Relaxed structures: P21/c XeF4(10-2) on Fd-3m Ge(110)

1 cell of XeF4(10-2) on 2 of Ge(110), with [010] along [001]; the film is strained by +0.2% and −2.2% in the plane and −0.3% along its normal. The learned potential PET-MAD placed the film on the substrate, for up to three pairs of terminations. DFT then relaxed up to 6 Å on each side of the interface, with the rest of the substrate held and the rest of the film rigid, and the same atoms of each slab alone.

The interface (48 F, 44 Ge, 4 H and 12 Xe atoms), relaxed in r2SCAN+rVV10:
108
Lattice="0 5.658 0 -8.0016 0 0 0 0 57.6" pbc="T T F"
H -7.991 1.942 7.048
H -3.99 1.942 7.048
H -6 5.136 7.045
H -1.999 5.136 7.045
Ge -7.998 2.852 8.29
Ge -3.997 2.852 8.29
Ge -5.997 4.229 8.29
Ge -1.997 4.229 8.29
Ge -5.998 0.001 10.262
Ge -1.997 0.001 10.262
Ge -7.998 1.418 10.261
Ge -3.997 1.418 10.261
Ge -8 2.829 12.264
Ge -3.999 2.829 12.264
Ge -5.999 4.246 12.264
Ge -1.998 4.246 12.264
Ge -6.001 0 14.265
Ge -2 0 14.265
Ge -4.001 1.415 14.265
Ge 0 1.415 14.265
Ge -4.001 2.829 16.265
Ge 0 2.829 16.265
Ge -6.001 4.244 16.265
Ge -2 4.244 16.265
Ge -6.001 0 18.266
Ge -2 0 18.266
Ge -4.001 1.415 18.266
Ge 0 1.415 18.266
Ge -4.001 2.829 20.266
Ge 0 2.829 20.266
Ge -6.001 4.244 20.266
Ge -2 4.244 20.266
Ge -6.001 0 22.266
Ge -2 0 22.266
Ge -4.001 1.415 22.266
Ge 0 1.415 22.266
Ge -0.006 2.834 24.244
Ge -3.989 2.83 24.296
Ge -6 4.234 24.256
Ge -1.996 4.255 24.269
Ge -6.025 0.023 26.219
Ge -3.981 1.355 26.298
Ge -0.005 1.466 26.258
Ge -1.964 5.627 26.293
Ge -4.022 2.876 28.22
Ge -5.955 4.295 28.229
Ge -7.957 2.891 28.286
Ge -2.005 4.194 28.335
F -7.864 1.573 29.41
F -5.427 5.457 29.441
F -2.341 5.485 29.479
F -7.806 4.611 30.015
F -1.933 2.942 30.414
F -5.908 2.479 30.916
Xe -3.916 2.568 31.118
Xe -0.184 5.171 31.952
F -4.704 2.301 33.058
F -1.447 2.571 33.249
F -5.279 5.241 33.209
F -0.603 5.597 33.835
F -7.12 3.35 34.573
F -3.064 4.589 34.632
Xe -0.825 2.56 35.131
Xe -4.768 5.434 35.093
F -6.473 0.632 35.541
F -2.532 1.756 35.645
F -4.874 2.764 36.562
F -0.876 5.353 36.571
F -0.221 2.498 36.989
F -4.219 5.56 36.993
F -2.56 3.513 37.949
F -6.57 4.529 37.972
Xe -4.254 2.629 38.432
Xe -0.245 5.461 38.438
F -1.932 0.719 38.897
F -5.939 1.722 38.898
F -0.274 2.764 39.875
F -4.277 5.353 39.884
F -3.622 2.498 40.303
F -7.621 5.56 40.307
F -5.961 3.513 41.263
F -1.97 4.529 41.286
Xe -7.655 2.629 41.745
Xe -3.646 5.461 41.751
F -5.333 0.719 42.211
F -1.339 1.722 42.212
F -3.675 2.764 43.189
F -7.678 5.353 43.198
F -7.023 2.498 43.616
F -3.02 5.56 43.62
F -1.415 3.428 44.685
F -5.423 4.678 44.682
Xe -3.186 2.656 45.105
Xe -7.188 5.454 45.114
F -0.946 0.582 45.531
F -4.944 1.873 45.533
F -7.403 2.706 46.675
F -3.4 5.403 46.673
F -2.703 2.564 47.034
F -6.705 5.545 47.041
F -5.136 3.335 48.213
F -1.137 4.764 48.205
Xe -6.949 2.644 48.605
Xe -2.946 5.453 48.604
F -4.737 0.519 49.036
F -0.74 1.927 49.044
F -6.475 2.607 50.502
F -2.464 5.466 50.499

The strained slab of P21/c XeF4(10-2) alone (48 F and 12 Xe atoms), relaxed in r2SCAN+rVV10:
60
Lattice="0 5.658 0 -8.0016 0 0 0 0 34.56" pbc="T T F"
F -5.516 2.676 6.9
F -1.521 5.436 6.898
F -3.207 3.242 8.29
F -7.208 4.875 8.283
Xe -5.009 2.63 8.773
Xe -1.008 5.487 8.769
F -2.824 0.431 9.221
F -6.827 2.03 9.22
F -1.287 2.717 10.394
F -5.29 5.409 10.396
F -4.503 2.563 10.679
F -0.498 5.556 10.674
F -3.001 4.701 11.848
F -7.004 3.411 11.854
Xe -0.743 2.62 12.284
Xe -4.742 5.483 12.286
F -2.48 1.83 12.736
F -6.474 0.615 12.757
F -4.881 2.773 13.751
F -0.883 5.362 13.76
F -0.228 2.507 14.178
F -4.226 5.569 14.182
F -2.567 3.522 15.138
F -6.577 4.537 15.161
Xe -4.261 2.638 15.621
Xe -0.252 5.47 15.627
F -1.939 0.728 16.086
F -5.946 1.731 16.087
F -0.281 2.773 17.064
F -4.284 5.362 17.073
F -3.629 2.507 17.491
F -7.628 5.569 17.496
F -5.968 3.522 18.451
F -1.977 4.537 18.474
Xe -7.662 2.638 18.934
Xe -3.653 5.47 18.94
F -5.34 0.728 19.4
F -1.346 1.731 19.4
F -3.682 2.773 20.378
F -7.685 5.362 20.387
F -7.03 2.507 20.805
F -3.027 5.569 20.809
F -1.422 3.437 21.874
F -5.43 4.687 21.871
Xe -3.193 2.665 22.294
Xe -7.195 5.463 22.303
F -0.953 0.591 22.72
F -4.951 1.882 22.722
F -7.41 2.715 23.864
F -3.407 5.412 23.862
F -2.71 2.574 24.223
F -6.712 5.554 24.23
F -5.143 3.344 25.402
F -1.144 4.773 25.394
Xe -6.956 2.653 25.794
Xe -2.953 5.462 25.793
F -4.744 0.528 26.225
F -0.747 1.936 26.233
F -6.482 2.616 27.691
F -2.471 5.475 27.688
